Relaxed structures: Y0.5Bi0.5ScO3/KTaO3 on KNbO3(001)

Each layer is strained to the substrate's lattice, and an alloy is one ordered cell. In a superlattice, the layers' middles were held while the interfaces relaxed.

Bulk Y0.5Bi0.5ScO3, strained in its (001) plane, started from a⁻a⁻c⁺ tilts (Y0.5Bi0.5ScO3), relaxed in r2SCAN:
{"group": "P2_1/m", "cell": {"a": 5.652, "b": 7.945, "c": 5.652, "beta": 90.0}, "sites": [["Bi", "2e", 0.0141, 0.25, 0.5384], ["O", "2e", 0.126, 0.75, 0.0307], ["O", "2e", 0.3837, 0.75, 0.5545], ["O", "4f", 0.1992, 0.0659, 0.3009], ["O", "4f", 0.3152, 0.0589, 0.8122], ["Sc", "2a", 0, 0, 0], ["Sc", "2d", 0.5, 0, 0.5], ["Y", "2e", 0.4898, 0.25, 0.0517]]}

Bulk Y0.5Bi0.5ScO3, strained in its (001) plane, started from a⁻a⁻c⁻ tilts (Y0.5Bi0.5ScO3), relaxed in r2SCAN:
{"group": "Pmma", "cell": {"a": 8.064, "b": 5.652, "c": 5.652}, "sites": [["Bi", "2f", 0.25, 0.5, 0.0398], ["O", "2e", 0.25, 0, 0.8648], ["O", "2f", 0.25, 0.5, 0.6145], ["O", "8l", 0.0737, 0.2442, 0.2554], ["Sc", "2a", 0, 0, 0], ["Sc", "2d", 0, 0.5, 0.5], ["Y", "2e", 0.25, 0, 0.4728]]}

A superlattice of the two layers (6 Bi, 11 K, 72 O, 13 Sc, 11 Ta and 7 Y atoms), relaxed in r2SCAN:
120
Lattice="5.652 0 0 0 5.652 0 0 0 47.7541" pbc="T T T"
Ta 5.557 0.016 0.01
Sc 2.848 2.88 0.001
O 3.989 1.074 0.053
O 4.607 3.951 0.063
O 0.113 0.01 1.945
K 0.01 2.778 2.066
O 2.725 2.838 2.053
K 2.809 5.614 2.052
O 1.408 1.397 4.031
O 4.243 1.403 3.965
Ta 2.832 2.783 3.964
O 1.397 4.239 4.033
O 4.245 4.246 3.965
Ta 0.018 5.61 4.022
K 0 2.814 5.993
O 2.837 2.827 5.999
K 2.832 5.64 5.993
O 5.634 5.65 5.982
Ta 0 0 7.976
O 1.413 1.413 7.976
O 4.239 1.413 7.976
Ta 2.826 2.826 7.976
O 1.413 4.239 7.976
O 4.239 4.239 7.976
O 0 0 9.97
K 2.826 0 9.97
K 0 2.826 9.97
O 2.826 2.826 9.97
Ta 0 0 11.964
O 1.413 1.413 11.964
O 4.239 1.413 11.964
Ta 2.826 2.826 11.964
O 1.413 4.239 11.964
O 4.239 4.239 11.964
O 0 0 13.958
K 2.826 0 13.958
K 0 2.826 13.958
O 2.826 2.826 13.958
O 1.404 1.403 15.92
Ta 2.825 2.851 15.946
O 1.406 4.229 15.928
Ta 0.013 0.028 15.954
O 4.234 1.405 15.973
O 4.228 4.229 15.984
K 2.819 0.024 17.921
K 0.001 2.847 17.915
O 2.715 2.787 17.94
O 0.081 5.649 17.949
O 4.253 1.401 19.785
O 4.239 4.222 19.79
Ta 2.856 2.924 19.933
Ta 5.621 0.073 19.962
O 1.44 4.24 20.093
O 1.485 1.298 20.189
O 3.123 2.675 21.826
K 0.029 2.959 21.946
O 5.165 5.616 21.853
Y 2.879 0.4 22.161
O 1.344 1.576 23.537
O 1.905 4.643 23.508
Sc 2.813 2.874 23.939
Sc 0.144 0.005 23.951
O 3.966 1.078 24.189
O 4.551 4.002 24.466
Y 2.943 5.402 25.821
O 0.75 0.129 25.932
Bi 5.604 2.664 25.889
O 2.203 3.177 25.915
O 3.913 1.093 27.344
O 4.568 3.954 27.375
Sc 0.028 0.018 27.889
Sc 2.855 2.846 27.895
O 1.165 1.7 28.42
O 1.783 4.576 28.407
Y 2.767 0.298 29.894
O 3.499 2.516 29.876
Bi 0.103 3.059 29.863
O 4.94 5.484 29.873
O 1.126 1.701 31.34
O 1.782 4.591 31.396
Sc 0 0 31.864
Sc 2.826 2.826 31.864
O 3.87 1.061 32.333
O 4.526 3.951 32.388
O 0.712 0.174 33.851
Bi 5.572 2.609 33.851
O 2.168 3.134 33.851
Y 2.884 5.36 33.851
O 4.526 3.951 35.313
O 3.87 1.061 35.369
Sc 0 0 35.837
Sc 2.826 2.826 35.837
O 1.782 4.591 36.305
O 1.126 1.701 36.361
Y 2.768 0.292 37.823
O 3.484 2.518 37.823
Bi 0.08 3.043 37.823
O 4.94 5.478 37.823
O 1.132 1.696 39.276
O 1.775 4.585 39.323
Sc 0.005 0.004 39.797
Sc 2.821 2.83 39.802
O 3.88 1.073 40.284
O 4.515 3.968 40.347
O 0.731 0.169 41.769
Bi 5.556 2.616 41.789
O 2.164 3.14 41.778
Y 2.903 5.362 41.801
O 3.899 1.061 43.321
O 4.556 3.938 43.28
Sc 0.055 0.012 43.729
Sc 2.789 2.826 43.755
O 1.819 4.612 44.207
O 1.175 1.661 44.305
Y 2.752 0.331 45.731
O 3.408 2.572 45.723
O 5.034 5.465 45.735
Bi 5.62 3.086 45.792
O 1.156 1.536 47.294
O 1.609 4.533 47.265
